Relaxed structures: amorphous SiO2/HfO2 with an oxide layer of 75% Ti and 25% Sc

Each slab has the added oxide between SiO2 below and HfO2 above. Learned potentials melted, quenched and relaxed it. DFT then relaxed only its middle, for up to 12 steps.

A slab (Hf24O111Sc2Si24Ti6), relaxed in r2SCAN:
167
Lattice="10.5 0 0 0 10.5 0 0 0 29" pbc="T T F"
O 7.79 6.24 5.347
O 10.41 6.859 5.338
O 4.939 6.402 5.399
O 6.233 4.165 5.572
O 9.533 4.225 5.678
O 2.525 7.428 5.722
O 0.733 9.463 5.709
O 2.498 0.951 5.887
Si 6.339 5.727 5.902
Si 9.263 5.832 5.93
O 10.414 1.648 5.994
O 7.831 2.153 5.969
O 5.089 1.95 6.131
Si 0.988 7.881 6.058
Si 1.001 0.464 6.335
Si 6.422 2.822 6.44
Si 9.294 2.764 6.403
Si 3.802 6.824 6.514
Si 3.625 1.691 6.799
O 2.949 3.075 7.286
O 3.467 5.588 7.548
O 6.349 5.993 7.509
O 4.55 7.909 7.479
O 9.305 6.053 7.554
O 0.857 7.606 7.66
O 0.977 0.293 7.941
O 1.061 4.887 7.897
O 3.947 0.714 8.032
O 9.174 3.035 8.027
O 6.599 3.22 8.027
O 7.126 8.416 7.984
Si 2.572 4.368 8.16
Si 5.906 7.375 8.214
Si 0.24 6.236 8.29
O 9.079 9.995 8.673
O 6.504 0.295 8.777
Si 7.905 3.385 9.004
Si 7.565 9.588 9.003
Si 4.959 0.513 9.244
Si 0.076 10.33 9.232
O 2.933 4.307 9.745
O 7.795 4.818 9.809
O 5.63 7.182 9.781
O 0.202 6.246 9.89
O 4.355 9.713 9.984
O 0.03 1.101 10.204
O 8.138 2.288 10.198
O 0.59 9.128 10.217
O 4.875 1.759 10.281
O 10.395 3.615 10.465
O 7.432 8.987 10.519
Si 9.632 2.243 10.865
Si 0.128 5.105 11.05
Si 6.365 7.867 11.05
Si 2.958 4.464 11.37
Si 7.824 5.26 11.39
Si 4.01 9.433 11.542
Si 4.353 1.815 11.816
O 7.087 6.639 11.792
O 2.637 8.656 11.757
Si 1.02 8.869 11.786
O 1.507 4.999 11.871
O 9.33 5.447 11.915
O 3.239 2.97 11.964
O 5.305 8.588 12.028
O 3.999 5.49 12.08
O 7.183 4.056 12.215
O 3.815 0.365 12.275
O 9.508 2.017 12.463
O 0.548 7.537 12.587
O 0.489 10.117 12.688
O 5.604 2.083 12.788
Si 6.422 3.312 13.387
Ti 10.074 0.81 13.709
Ti 4.243 5.92 13.89
O 5.487 4.418 14.155
Ti 0.772 6.85 14.315
O 4.641 7.583 14.277
O 10.111 5.6 14.513
O 2.536 5.888 14.594
O 8.607 0.171 14.727
O 7.25 2.792 14.672
O 0.668 1.553 14.898
O 0.182 8.421 15.213
O 7.244 8.052 15.431
O 4.89 1.526 15.823
Sc 6.939 1.091 15.857
O 4.757 5.753 16.041
Hf 8.85 9.012 15.968
Hf 6.371 4.22 16.149
Hf 5.466 7.75 16.138
O 7.932 5.287 16.194
Hf 9.871 5.112 16.515
O 1.034 6.446 16.465
Ti 2.858 5.956 16.633
O 5.172 9.609 16.828
O 2.365 10.259 16.778
Hf 0.986 1.388 16.87
O 10.247 3.221 17.031
O 10.285 10.306 17.047
Ti 4.06 0.642 17.082
O 7.021 2.554 17.163
Sc 1.149 8.529 17.236
O 7.721 10.206 17.334
O 3.287 7.609 17.354
O 9.534 7.957 17.62
O 2.793 2.002 17.742
O 2.728 4.646 17.772
O 5.958 4.559 18.099
O 6.114 7.547 18.129
O 9.749 5.319 18.492
O 5.297 0.945 18.618
Hf 6.128 9.51 18.77
Hf 9.359 0.032 18.904
O 0.294 1.56 18.869
Hf 6.356 2.704 19.127
O 1.448 7.117 19.06
Hf 2.681 3.279 19.23
Hf 9.642 3.292 19.164
O 8.219 1.706 19.307
Hf 9.843 7.191 19.437
Hf 6.31 5.982 19.485
Ti 3.186 7.569 19.488
O 0.301 9.271 19.614
O 4.308 9.114 19.721
O 4.509 3.564 19.843
O 7.739 4.116 19.83
O 4.285 6.282 19.848
O 7.85 9.463 19.813
O 0.927 3.974 19.867
O 8.002 6.738 19.902
O 2.643 2.698 21.429
O 6.141 2.696 21.429
O 9.642 2.697 21.43
O 2.64 7.947 21.43
O 6.142 7.947 21.432
O 9.642 7.947 21.432
O 2.645 5.223 21.622
O 6.142 5.222 21.626
O 9.643 5.22 21.629
O 2.643 10.472 21.625
O 6.145 10.472 21.625
O 9.642 10.471 21.63
Hf 0.894 4.109 21.913
Hf 4.393 4.108 21.914
Hf 7.891 4.109 21.914
Hf 0.893 9.358 21.917
Hf 4.393 9.359 21.914
Hf 7.892 9.358 21.919
Hf 2.644 1.445 23.012
Hf 6.143 1.443 23.012
Hf 9.643 1.443 23.014
Hf 2.644 6.692 23.012
Hf 6.142 6.693 23.015
Hf 9.644 6.693 23.015
O 0.893 0.295 23.439
O 4.394 0.296 23.439
O 7.892 0.296 23.444
O 0.893 2.735 23.383
O 4.392 2.736 23.385
O 7.889 2.735 23.385
O 0.896 5.543 23.438
O 4.393 5.545 23.441
O 7.891 5.546 23.439
O 0.893 7.983 23.387
O 4.389 7.986 23.384
O 7.892 7.985 23.39

A slab (Hf24O111Sc2Si24Ti6), relaxed in r2SCAN:
167
Lattice="10.5 0 0 0 10.5 0 0 0 29" pbc="T T F"
O 7.074 5.351 5.384
O 8.519 3.264 5.455
O 4.987 6.878 5.544
O 9.658 9.838 5.575
O 0.181 1.954 5.723
O 0.359 4.674 5.736
O 10.15 7.222 5.747
O 5.812 2.971 5.822
O 2.232 6.563 5.814
O 7.643 7.976 5.825
O 3.707 4.437 5.859
Si 6.57 6.749 6.034
Si 9.993 3.36 6.146
Si 7.146 3.866 6.052
Si 3.713 6.039 6.207
Si 0.732 6.16 6.315
Si 9.18 8.419 6.251
Si 0.029 0.477 6.375
O 3.584 1.677 6.467
Si 4.358 3.107 6.556
O 1.559 10.446 6.583
Si 2.772 0.63 7.426
O 6.54 6.491 7.623
O 7.267 3.893 7.677
O 9.779 0.637 7.819
O 9.819 3.483 7.758
O 3.912 6.239 7.811
O 0.684 6.24 7.945
O 9.44 8.628 7.87
O 3.672 9.899 8.027
O 4.418 3.445 8.126
Si 8.556 4.02 8.632
Si 5.299 6.483 8.634
O 2.139 1.494 8.654
Si 9.726 9.904 8.896
O 8.817 5.601 8.955
Si 10.328 6.049 9.329
O 5.243 7.978 9.253
Si 4.215 9.221 9.409
Si 4.56 3.779 9.679
O 5.386 5.225 9.715
O 8.4 10.089 9.805
O 0.601 10.173 9.783
Si 1.484 1.062 10.076
O 8.639 3.287 10.058
O 10.31 7.408 10.248
O 2.94 8.595 10.206
O 3.086 4.004 10.311
O 0.312 4.802 10.283
O 4.925 10.389 10.251
O 5.061 2.48 10.547
O 0.469 2.168 10.651
Si 10.054 3.476 10.884
O 2.747 0.988 11.116
Si 4.408 1.099 11.208
O 2.531 6.22 11.363
Si 8.234 10.286 11.406
Si 2.681 7.797 11.571
Si 2.852 4.699 11.738
Si 10.27 8.04 11.75
O 8.339 1.353 11.857
O 9.522 9.458 11.969
O 6.884 9.783 12.074
O 1.293 8.287 12.248
O 9.669 3.624 12.463
O 1.7 4.002 12.6
O 3.948 7.992 12.561
O 4.895 0.899 12.74
O 4.189 4.541 12.678
O 9.4 7.058 12.731
Ti 8.208 2.462 13.261
O 6.835 3.74 13.588
Hf 6.173 10.266 13.858
Ti 0.752 3.362 13.998
Ti 5.271 4.5 14.1
Si 4.067 7.588 14.124
Si 8.858 7.771 14.098
O 7.443 8.511 14.166
O 9.752 2.309 14.446
O 5.224 6.409 14.394
O 7.509 1.162 14.451
O 2.636 7.156 14.71
O 10.132 8.557 14.7
O 4.757 8.917 14.774
O 2.042 2.433 14.909
O 8.438 6.531 15.133
O 0.464 4.769 15.177
Ti 1.256 8.158 15.508
O 4.469 3.892 15.652
O 4.517 0.925 15.875
Ti 9.341 5.151 15.89
Sc 6.441 7.459 15.857
O 2.107 9.607 16.012
Sc 8.902 1.895 16.229
Ti 3.349 2.233 16.153
O 8.151 3.905 16.279
O 6.588 9.433 16.328
O 4.698 7.549 17.008
Hf 4.527 9.598 17.011
O 6.449 5.817 17.084
O 0.579 7.934 17.175
O 7.366 1.542 17.381
O 10.274 2.958 17.442
O 2.454 1.088 17.513
O 9.749 0.349 17.571
Hf 4.51 5.325 17.642
O 9.714 5.599 17.645
O 2.511 6.008 17.575
O 2.988 3.532 17.806
Hf 7.699 10.006 17.914
Hf 1.185 9.849 17.955
Hf 1.086 4.538 18.06
O 8.424 8.232 18.231
Hf 7.606 4.669 18.291
O 5.753 3.771 18.503
O 3.097 9.103 18.473
O 5.772 10.309 18.507
Hf 6.312 1.861 19.174
Hf 9.772 1.932 19.206
Hf 9.77 7.212 19.176
Hf 2.608 7.288 19.22
Hf 2.607 2.071 19.272
O 8.138 3.115 19.414
O 4.238 6.009 19.523
O 0.829 8.53 19.528
O 1.016 0.714 19.628
O 0.959 3.305 19.605
O 0.978 5.925 19.611
O 8.061 0.588 19.709
O 4.415 1.453 19.695
O 8.174 5.927 19.698
O 2.731 1.917 21.347
O 6.237 1.913 21.346
O 9.734 1.916 21.35
O 2.731 7.167 21.348
O 6.236 7.164 21.344
O 9.737 7.165 21.344
O 2.735 4.638 21.543
O 6.235 4.636 21.537
O 9.736 4.636 21.545
O 2.734 9.889 21.545
O 6.236 9.885 21.54
O 9.734 9.888 21.54
Hf 0.983 0.503 21.832
Hf 4.485 0.501 21.829
Hf 7.985 0.503 21.831
Hf 0.985 5.753 21.832
Hf 4.485 5.752 21.828
Hf 7.985 5.751 21.826
Hf 2.735 3.165 22.932
Hf 6.234 3.166 22.929
Hf 9.734 3.165 22.936
Hf 2.733 8.416 22.933
Hf 6.235 8.414 22.929
Hf 9.734 8.414 22.93
O 0.984 1.871 23.307
O 4.484 1.869 23.301
O 7.985 1.87 23.306
O 0.982 7.12 23.306
O 4.487 7.118 23.302
O 7.986 7.12 23.299
O 0.985 4.313 23.359
O 4.486 4.311 23.355
O 7.981 4.313 23.357
O 0.982 9.563 23.358
O 4.485 9.56 23.356
O 7.983 9.562 23.357

A slab (Hf24O111Sc2Si24Ti6), relaxed in r2SCAN:
167
Lattice="10.5 0 0 0 10.5 0 0 0 29" pbc="T T F"
O 1.726 0.815 5.407
O 8.563 4.352 5.46
O 8.873 7.211 5.54
O 9.904 9.843 5.528
O 4.494 1.259 5.606
O 7.326 1.817 5.731
O 9.898 2.016 5.765
O 2.766 3.223 5.788
O 5.592 3.574 6.012
Si 0.227 0.651 6.069
Si 2.967 1.622 6.099
Si 8.563 2.838 6.146
Si 8.208 5.837 6.116
O 6.58 5.995 6.069
Si 5.797 2.002 6.273
O 1.761 5.754 6.293
Si 9.53 8.482 6.355
Si 2.728 4.519 6.742
Si 5.654 4.928 6.877
O 0.451 7.987 6.909
O 4.114 5.325 7.003
Si 1.43 6.865 7.444
O 8.553 8.902 7.569
O 0.432 0.506 7.684
O 2.876 1.287 7.693
O 8.64 5.703 7.687
O 5.712 1.647 7.844
O 8.455 3.114 7.76
O 2.737 7.598 8.074
O 2.188 3.916 8.157
O 6.353 4.644 8.324
Si 7.969 4.474 8.534
Si 1.719 0.686 8.668
O 0.811 6.047 8.696
O 6.681 10.021 8.987
Si 8.082 9.222 9.066
Si 6.084 1.015 9.3
Si 1.398 4.68 9.329
O 4.842 8.309 9.348
O 2.42 9.787 9.265
Si 3.219 8.374 9.383
O 0.21 3.738 9.838
O 7.509 7.905 9.829
O 9.236 9.928 9.926
O 7.122 2.074 9.952
O 1.384 1.447 10.051
O 8.346 4.66 10.064
Si 5.985 7.735 10.363
O 4.96 0.905 10.511
O 2.309 5 10.616
O 5.899 6.136 10.578
O 2.911 7.526 10.758
Si 9.565 4.019 10.913
O 10.193 7.859 11.222
Si 9.64 9.394 11.416
Si 7.331 2.544 11.491
Si 1.446 0.954 11.612
O 8.944 2.731 11.63
Si 2.936 6.128 11.577
O 6.441 3.864 11.847
O 5.688 8.413 11.799
O 0.434 10.23 11.883
O 2.921 0.411 11.95
Si 5.83 5.356 11.991
Si 4.432 0.959 12.076
O 10.014 5.024 12.066
O 4.211 5.44 12.28
O 8.421 9.454 12.432
O 6.988 1.416 12.534
Ti 0.069 6.655 12.468
O 1.013 2.095 12.677
O 4.41 2.336 12.924
O 1.914 6.423 12.854
O 6.528 6.082 13.241
O 5.133 10.426 13.204
Si 5.13 8.78 13.268
O 3.668 8.226 13.575
Sc 7.52 0.032 13.771
O 9.932 7.14 14.019
Ti 0.067 1.843 14.25
O 9.472 0.372 14.46
O 6.217 8.484 14.466
O 9.51 3.225 14.622
Hf 5.189 2.56 14.74
Ti 2.595 7.119 14.666
O 6.959 1.755 15.187
O 6.084 4.301 15.21
Hf 6.115 6.427 15.166
O 4.182 6.395 15.341
O 1.514 5.705 15.528
O 1.53 8.376 15.454
O 1.146 1.211 15.596
Hf 7.983 3.527 15.85
Ti 9.981 6.594 15.773
Sc 0.067 9.79 15.832
O 8.462 5.56 15.881
O 3.803 2.228 16.052
O 9.114 8.181 16.258
O 6.301 7.176 17.198
Hf 2.421 1.483 17.303
O 9.143 2.703 17.313
O 1.425 3.346 17.539
Hf 2.129 5.271 17.476
O 0.401 6.567 17.473
O 3.591 10.187 17.489
O 8.985 10.46 17.462
O 6.699 3.003 17.553
O 1.14 10.1 17.551
O 6.514 10.431 17.621
Hf 7.644 8.732 17.709
O 3.193 7.072 17.776
Ti 7.809 1.47 18.108
O 4.016 4.794 18.24
Ti 2.572 8.741 18.19
O 3.97 1.805 18.813
Hf 5.308 3.411 18.949
Hf 5.098 6.827 18.897
Hf 10.344 3.222 18.95
Hf 5.002 10.486 18.987
O 9.106 4.84 19.104
O 9.106 8.393 19.058
Hf 10.315 10.275 19.072
Hf 10.005 6.526 19.221
O 1.14 1.466 19.354
O 1.197 5.135 19.43
O 6.443 8.476 19.417
O 3.949 8.694 19.423
O 6.445 1.54 19.54
O 9.07 1.518 19.469
O 6.216 5.197 19.514
O 1.205 8.592 19.51
O 0.031 3.314 21.128
O 5.28 3.314 21.134
O 0.029 6.816 21.129
O 5.278 6.817 21.134
O 0.028 10.314 21.129
O 5.277 10.315 21.135
O 2.559 3.315 21.328
O 7.808 3.316 21.331
O 2.557 6.815 21.328
O 7.806 6.818 21.332
O 2.556 10.316 21.328
O 7.805 10.316 21.332
Hf 1.445 1.566 21.612
Hf 6.694 1.566 21.62
Hf 1.446 5.064 21.613
Hf 6.696 5.066 21.618
Hf 1.444 8.565 21.613
Hf 6.692 8.567 21.621
Hf 4.031 3.314 22.718
Hf 9.283 3.315 22.716
Hf 4.029 6.814 22.718
Hf 9.282 6.816 22.715
Hf 4.028 10.315 22.719
Hf 9.281 10.315 22.716
O 0.076 1.566 23.084
O 2.884 1.566 23.141
O 5.325 1.565 23.091
O 8.136 1.566 23.144
O 0.077 5.063 23.083
O 2.885 5.065 23.142
O 5.326 5.065 23.088
O 8.138 5.068 23.143
O 0.077 8.566 23.086
O 2.884 8.565 23.14
O 5.324 8.565 23.093
O 8.137 8.567 23.145

A slab (Hf24O111Sc2Si24Ti6), relaxed in r2SCAN:
167
Lattice="10.5 0 0 0 10.5 0 0 0 29" pbc="T T F"
O 9.453 1.031 5.41
O 2.692 1.472 5.423
O 0.976 9.902 5.402
O 3.265 4.152 5.645
O 9.105 8.671 5.609
O 3.424 9.337 5.596
O 4.354 6.725 5.668
O 8.498 3.562 5.792
Si 9.963 10.041 5.922
O 0.69 3.065 6.041
Si 2.359 10.477 6.018
O 5.934 4.643 6.08
O 8.193 6.123 6.136
Si 9.647 2.476 6.205
Si 2.338 2.895 6.173
Si 4.397 5.188 6.283
Si 4.208 8.184 6.415
Si 7.524 4.675 6.52
Si 8.807 7.499 6.742
O 5.645 8.907 6.694
O 9.979 10.101 7.544
O 2.252 0.192 7.65
O 10.143 7.243 7.605
O 2.799 2.696 7.729
O 9.347 2.107 7.768
O 3.351 7.867 7.769
O 7.769 8.031 7.849
O 7.481 0.161 7.896
O 3.961 5.355 7.852
Si 6.704 9.219 7.879
O 7.533 4.379 8.107
Si 9.003 0.622 8.325
Si 2.952 1.328 8.594
Si 3.072 6.487 8.604
O 1.5 6.109 8.737
O 4.458 0.77 8.858
Si 10.451 6.364 8.961
O 9.659 4.961 9.232
O 5.93 9.091 9.277
Si 8.124 4.487 9.586
O 9.269 0.72 9.882
O 2.252 1.788 9.997
O 3.755 6.81 10.025
Si 5.141 10.295 9.998
O 7.704 3.064 10.302
O 10.274 7.163 10.352
O 7.533 5.627 10.608
O 6.29 0.696 10.73
O 0.538 9.556 10.77
O 4.067 9.44 10.911
Si 6.515 2.29 11.116
O 4.965 2.845 11.085
Si 10.104 0.296 11.181
Si 3.64 7.87 11.233
Si 0.561 8.091 11.407
Si 1.852 2.286 11.505
O 2.096 7.757 11.707
O 0.576 1.366 11.844
O 1.172 3.792 11.816
Si 7.865 5.826 12.188
O 9.007 10.407 12.266
O 9.325 5.143 12.419
O 4.537 7.276 12.423
O 3.081 2.058 12.519
Si 4.717 2.446 12.723
O 6.584 2.416 12.731
O 7.675 7.381 12.726
O 10.253 7.989 12.821
Si 0.077 4.234 12.951
O 6.71 5.243 13.174
Hf 8.423 9.158 13.595
O 9.983 2.91 13.68
O 4.911 1.05 13.836
O 4.617 3.678 13.787
Hf 5.737 7.115 13.887
O 6.312 9.123 13.881
O 0.731 5.245 14.103
Si 6.106 0.137 14.549
O 7.694 0.49 14.565
Ti 0.137 7.209 14.572
Ti 6.165 4.058 14.725
O 1.704 7.901 14.801
Ti 9.19 2.181 15.127
O 9.311 8.318 15.147
O 7.701 3.211 15.308
O 4.375 7.687 15.314
O 5.92 5.739 15.482
Sc 3.69 1.612 15.634
O 2.39 3.043 15.59
O 2.533 10.375 15.775
O 9.977 0.634 15.908
Hf 1.481 4.642 16.011
Ti 2.906 8.687 15.979
O 5.389 10.461 15.976
O 5.18 3.096 16.18
O 10.241 3.331 16.315
O 0.141 6.421 16.369
O 3.112 5.513 17.049
Sc 4.883 6.58 17.149
Hf 0.315 10.275 17.446
O 1.522 8.465 17.518
O 4.004 8.606 17.595
O 4.111 1.343 17.725
O 6.56 8.372 17.722
O 1.471 1.418 17.784
O 6.598 1.479 17.862
Ti 5.338 2.986 17.962
O 6.013 4.837 17.971
Hf 5.446 10.134 17.99
O 0.948 4.752 18.061
Ti 0.058 7.003 18.092
Hf 0.083 2.88 18.255
O 9.623 8.687 18.296
O 9.569 0.974 18.583
O 8.907 6.336 18.703
O 3.81 3.362 19.085
O 8.862 3.401 19.106
Hf 2.683 5.057 19.149
Hf 7.816 8.214 19.189
Hf 2.786 1.368 19.31
Hf 7.491 4.942 19.293
O 3.839 6.669 19.28
Hf 2.797 8.475 19.283
Hf 7.858 1.551 19.361
O 1.246 6.811 19.638
O 4.059 10.146 19.576
O 1.458 10.147 19.69
O 6.928 10.124 19.66
O 1.379 3.022 19.84
O 6.48 3.119 19.809
O 6.652 6.695 19.867
O 2.546 1.415 21.423
O 7.797 1.415 21.424
O 2.546 4.909 21.421
O 7.795 4.911 21.425
O 2.544 8.414 21.418
O 7.793 8.412 21.423
O 0.018 1.418 21.619
O 5.268 1.41 21.612
O 0.016 4.913 21.616
O 5.267 4.907 21.617
O 0.016 8.414 21.619
O 5.266 8.409 21.615
Hf 1.135 3.166 21.907
Hf 6.385 3.159 21.905
Hf 1.13 6.663 21.902
Hf 6.381 6.659 21.906
Hf 1.132 10.165 21.905
Hf 6.383 10.16 21.905
Hf 3.8 1.409 23.006
Hf 9.048 1.414 23.01
Hf 3.797 4.907 23.006
Hf 9.048 4.912 23.009
Hf 3.794 8.408 23.003
Hf 9.045 8.412 23.008
O 2.505 3.163 23.382
O 4.947 3.156 23.431
O 7.754 3.163 23.382
O 10.197 3.165 23.435
O 2.501 6.664 23.374
O 4.941 6.657 23.43
O 7.75 6.666 23.381
O 10.193 6.662 23.431
O 2.502 10.16 23.378
O 4.944 10.159 23.427
O 7.751 10.163 23.381
O 10.193 10.164 23.43

A slab (Hf24O111Sc2Si24Ti6), relaxed in r2SCAN:
167
Lattice="10.5 0 0 0 10.5 0 0 0 29" pbc="T T F"
O 9.097 1.572 5.321
O 8.231 4.339 5.41
O 7.171 6.848 5.411
O 8.261 9.441 5.467
O 0.413 10.182 5.71
Si 9.341 0.075 5.972
Si 8.939 3.014 6.113
O 5.529 4.785 6.082
Si 7.1 5.345 6.092
Si 7.196 8.347 6.099
O 5.653 8.899 6.117
O 3.192 10.084 6.062
O 5.599 0.946 6.295
O 2.897 3.779 6.534
O 10.487 3.394 6.624
Si 4.717 10.113 6.682
Si 1.708 10.411 6.694
O 1.726 1.472 7.133
O 7.702 2.66 7.137
Si 4.393 4.19 7.14
Si 1.526 3.075 7.198
Si 6.295 1.896 7.434
O 9.164 0.213 7.59
O 7.702 8.119 7.628
O 7.541 5.536 7.651
O 5.116 2.912 7.836
O 1.435 9.415 7.95
O 4.487 10.1 8.291
O 4.138 5.215 8.373
O 6.744 0.899 8.625
Si 7.386 6.855 8.595
O 1.603 3.578 8.731
Si 8.28 0.438 8.91
O 5.848 6.997 9.094
Si 1.444 9.163 9.547
O 9.042 1.706 9.56
Si 4.922 5.791 9.679
O 8.392 6.754 9.817
O 0.853 7.699 9.764
Si 4.271 10.135 9.871
O 8.06 9.855 10.101
O 2.933 9.275 10.176
O 3.931 1.162 10.283
Si 1.377 3.891 10.293
O 5.796 4.688 10.543
O 0.472 10.112 10.456
O 1.304 5.431 10.641
O 3.927 6.645 10.584
O 5.492 9.55 10.739
O 10.48 3.348 10.875
Si 9.204 2.385 11.001
O 2.691 3.332 11.049
Si 0.814 6.857 11.14
Si 7 9.613 11.331
O 7.836 3.128 11.404
Si 8.337 6.909 11.429
Si 3.166 1.871 11.506
Si 6.794 4.316 11.814
O 9.876 6.95 11.848
Si 0.473 0.296 11.926
O 7.462 8.175 11.906
O 1.829 1.131 12.002
O 9.659 1.231 12.07
O 7.672 5.637 12.118
Ti 3.573 6.879 12.331
O 1.806 7.384 12.299
O 7.012 0.163 12.571
O 4.151 1.819 12.776
O 3.88 5.29 12.904
O 6.137 3.974 13.239
O 0.476 9.865 13.256
O 4.477 7.905 13.613
Ti 6.897 0.681 14.336
Si 3.879 1.77 14.37
O 10.029 7.747 14.463
Si 0.694 8.874 14.517
Hf 4.949 4.832 14.608
O 2.603 0.9 14.804
O 0.229 3.083 14.849
O 3.549 3.303 14.832
O 7.951 1.996 14.863
O 2.154 8.387 14.943
O 5.266 1.238 15.031
O 3.18 5.918 15.275
Ti 3.864 7.664 15.264
O 7.195 9.721 15.439
O 8.316 5.37 15.549
Hf 0.879 1.375 15.633
Sc 1.944 4.342 15.687
O 5.544 6.466 15.748
Sc 8.931 3.395 15.804
Ti 9.478 6.657 15.788
O 0.274 9.819 15.856
O 0.429 5.655 16.151
O 5.584 3.966 16.414
O 4.678 8.984 16.436
O 1.686 2.686 16.887
O 9.744 1.698 17.02
Ti 6.304 9.367 16.951
O 9.781 7.496 17.523
Hf 6.062 5.755 17.584
O 7.109 7.741 17.617
O 7.703 3.911 17.72
O 2.46 4.837 17.665
O 6.745 0.644 17.773
O 1.51 0.53 17.884
Hf 5.942 2.629 17.904
O 1.905 7.719 17.859
Hf 0.592 9.253 17.851
O 10.378 4.097 18.222
Hf 0.789 5.975 18.21
Ti 0.424 2.324 18.316
O 4.601 6.72 18.5
O 4.11 2.076 18.578
O 5.187 4.292 18.892
O 9.483 9.611 18.941
O 4.247 9.576 19.162
Hf 3.002 0.566 19.316
Hf 8.126 0.63 19.331
Hf 3.267 4.055 19.253
Hf 8.35 7.679 19.256
Hf 3.304 7.832 19.349
Hf 8.694 4.212 19.418
O 9.54 2.194 19.613
O 7.227 5.917 19.595
O 9.735 6.064 19.593
O 6.984 2.386 19.767
O 1.861 2.466 19.77
O 1.703 9.379 19.801
O 2.083 5.895 19.851
O 7.176 9.365 19.859
O 3.009 0.653 21.436
O 8.261 0.661 21.443
O 3.011 4.157 21.437
O 8.262 4.151 21.443
O 3.011 7.655 21.441
O 8.261 7.655 21.442
O 0.482 0.655 21.631
O 5.733 0.656 21.632
O 0.484 4.157 21.634
O 5.734 4.154 21.635
O 0.482 7.656 21.635
O 5.734 7.655 21.636
Hf 1.598 2.406 21.918
Hf 6.851 2.405 21.928
Hf 1.599 5.906 21.924
Hf 6.848 5.904 21.925
Hf 1.598 9.406 21.922
Hf 6.848 9.407 21.923
Hf 4.262 0.654 23.021
Hf 9.514 0.655 23.026
Hf 4.261 4.153 23.024
Hf 9.514 4.154 23.027
Hf 4.263 7.654 23.025
Hf 9.513 7.655 23.026
O 0.162 2.404 23.447
O 2.968 2.406 23.391
O 5.409 2.403 23.45
O 8.219 2.408 23.405
O 0.16 5.905 23.449
O 2.968 5.906 23.398
O 5.409 5.904 23.45
O 8.219 5.907 23.398
O 0.16 9.405 23.45
O 2.968 9.409 23.396
O 5.409 9.405 23.447
O 8.218 9.409 23.396
